Relaxed surfaces of Sc2C (Fd-3m)

Miller indices refer to the conventional cell with roughly a = 9.4 Å. A slab's termination, or an adsorbate's site, needn't be the most stable one. Unless it was free, the lattice is the bulk crystal's, which may come from another functional.

A (100) slab (12 C and 24 Sc atoms), relaxed in r2SCAN:
36
Lattice="6.6934 0 0 0 6.6934 0 0 0 26.8945" pbc="T T F"
Sc 5.02 1.492 7.516
Sc 5.02 5.202 7.516
C 3.393 0 7.646
C 6.647 0 7.646
Sc 1.673 1.513 7.667
Sc 1.673 5.18 7.667
Sc 0.104 0 9.873
Sc 3.242 0 9.873
C 1.673 1.67 9.901
C 1.673 5.023 9.901
Sc 0.109 3.347 9.975
Sc 3.238 3.347 9.975
Sc 1.673 1.793 12.189
Sc 1.673 4.9 12.189
C 3.348 3.347 12.261
C 6.692 3.347 12.261
Sc 5.02 1.789 12.351
Sc 5.02 4.904 12.351
Sc 3.462 3.347 14.544
Sc 6.578 3.347 14.544
C 5.02 1.675 14.633
C 5.02 5.019 14.633
Sc 3.467 0 14.705
Sc 6.574 0 14.705
Sc 5.02 1.564 16.92
Sc 5.02 5.129 16.92
C 0.003 0 16.993
C 3.344 0 16.993
Sc 1.673 1.569 17.022
Sc 1.673 5.124 17.022
Sc 0.16 0 19.227
Sc 3.187 0 19.227
C 1.673 1.72 19.248
C 1.673 4.974 19.248
Sc 0.181 3.347 19.379
Sc 3.165 3.347 19.379

A (111) slab (8 C and 16 Sc atoms), relaxed in r2SCAN with the first 12 atoms held:
24
Lattice="6.6934 0 0 -3.3467 5.7967 0 0 0 24.4172" pbc="T T F"
C 0 0 10.183
C 3.347 0 10.183
C -1.673 2.898 10.183
Sc 5.02 0.966 11.408
Sc 1.673 0.834 11.502
Sc -0.115 3.931 11.502
Sc 3.461 3.931 11.502
C -1.673 4.831 12.915
Sc -1.673 3.031 14.328
Sc -3.232 5.73 14.328
Sc -0.115 5.73 14.328
Sc 1.673 2.898 14.422
C 5.02 0.966 7.767
Sc -0.154 1.843 8.84
Sc 3.501 1.843 8.84
Sc 1.673 5.009 8.84
Sc -1.673 4.831 9.055
C 1.673 0.974 15.719
C 0.007 3.86 15.719
C 3.34 3.86 15.719
Sc 0.072 1.974 16.877
Sc 3.274 1.974 16.877
Sc 1.673 4.747 16.877
Sc -1.673 4.831 16.855

A (311) slab (16 C and 32 Sc atoms), relaxed in r2SCAN with the first 19 atoms held:
48
Lattice="6.6934 0 0 -3.3467 11.0997 0 0 0 26.2674" pbc="T T F"
Sc 5.02 4.679 11.633
Sc -0.115 10.125 11.584
Sc 3.461 10.125 11.584
Sc 1.673 4.61 11.78
C 1.673 0.505 12.371
C 0 6.054 12.371
C 3.347 6.054 12.371
Sc -1.673 7.499 12.963
Sc 1.673 7.43 13.109
Sc 0.115 1.984 13.158
Sc 3.232 1.984 13.158
C 1.673 3.532 13.798
Sc 0.115 5.08 14.439
Sc 3.232 5.08 14.439
Sc -1.673 10.733 14.487
Sc 1.673 10.664 14.634
C 0 1.009 15.225
C 3.347 1.009 15.225
C 1.673 6.559 15.225
Sc -0.115 1.143 7.606
Sc 3.461 1.143 7.606
C 5.02 2.556 8.216
Sc -0.162 4.106 8.784
Sc 3.509 4.106 8.784
Sc -1.673 9.743 8.947
Sc 1.673 9.816 8.889
C 3.361 0.021 9.477
C 6.68 0.021 9.477
C 5.02 5.463 9.563
Sc 5.02 1.504 10.226
Sc 1.673 1.427 10.279
Sc -0.123 6.98 10.318
Sc 3.47 6.98 10.318
C -1.673 8.564 10.843
Sc 1.673 2.456 15.757
Sc 0.106 8.017 15.959
Sc 3.241 8.017 15.959
Sc 5.02 2.38 16.078
C 1.673 9.492 16.662
Sc 1.673 5.671 17.282
Sc 0.147 11.098 17.31
Sc 3.2 11.098 17.31
Sc -1.673 5.597 17.42
C 5.02 1.264 17.831
C -0.046 7.034 17.998
C 3.393 7.034 17.998
Sc 1.673 8.387 18.549
Sc -1.673 8.225 18.746

A (211) slab (24 C and 48 Sc atoms), relaxed in r2SCAN with the first 33 atoms held:
72
Lattice="6.6934 0 0 0 16.3954 0 0 0 27.3932" pbc="T T F"
C 1.673 0 11.314
Sc 5.02 4.239 11.314
C 5.02 8.198 11.314
Sc 5.02 12.156 11.314
Sc 1.673 4.146 11.447
Sc 3.461 9.611 12.214
Sc 6.579 9.611 12.214
Sc 0.115 1.319 12.347
Sc 3.232 1.319 12.347
C 0 5.465 12.281
C 3.347 5.465 12.281
Sc 5.02 6.785 13.114
C 1.673 2.733 13.247
Sc 1.673 6.691 13.247
C 5.02 10.93 13.247
Sc 1.673 15.17 13.247
Sc 5.02 15.076 13.379
Sc 0.115 4.146 14.147
Sc 3.232 4.146 14.147
C 0 0 14.213
C 3.347 0 14.213
Sc 3.461 12.25 14.279
Sc 6.579 12.25 14.279
Sc 1.673 1.319 15.046
Sc 5.02 1.226 15.179
C 1.673 5.465 15.179
Sc 5.02 9.704 15.179
C 5.02 13.663 15.179
Sc 1.673 9.611 15.311
C 0 10.93 16.145
C 3.347 10.93 16.145
Sc 3.461 15.076 16.079
Sc 6.579 15.076 16.079
Sc 5.02 15.264 7.597
Sc 1.673 15.162 7.696
C 3.393 16.377 8.512
C 6.647 16.377 8.512
Sc 0.073 12.354 8.556
Sc 3.273 12.354 8.556
Sc 5.02 1.311 9.29
Sc 1.673 1.194 9.438
C 1.673 13.659 9.356
Sc 1.673 9.771 9.457
Sc 5.02 9.612 9.575
C 5.02 5.551 9.692
C 0.001 10.922 10.274
C 3.346 10.922 10.274
Sc 0.098 15.076 10.346
Sc 3.248 15.076 10.346
Sc 3.503 6.749 10.404
Sc 6.537 6.749 10.404
Sc 1.673 12.27 11.214
Sc 0.12 6.752 16.207
Sc 3.227 6.752 16.207
Sc 5.02 12.187 16.891
C 5.02 0.03 17.072
Sc 5.02 4.07 17.119
Sc 1.673 4.156 17.074
C 1.673 8.103 17.146
Sc 1.673 12.102 17.167
Sc 0.154 9.576 18.02
Sc 3.193 9.576 18.02
Sc 3.509 1.246 18.08
Sc 6.531 1.246 18.08
C 3.356 5.399 18.115
C 6.684 5.399 18.115
C 1.673 10.766 18.741
C 5.02 2.667 18.903
Sc 1.673 6.673 18.863
Sc 5.02 6.535 18.967
Sc 3.464 3.952 19.761
Sc 6.576 3.952 19.761
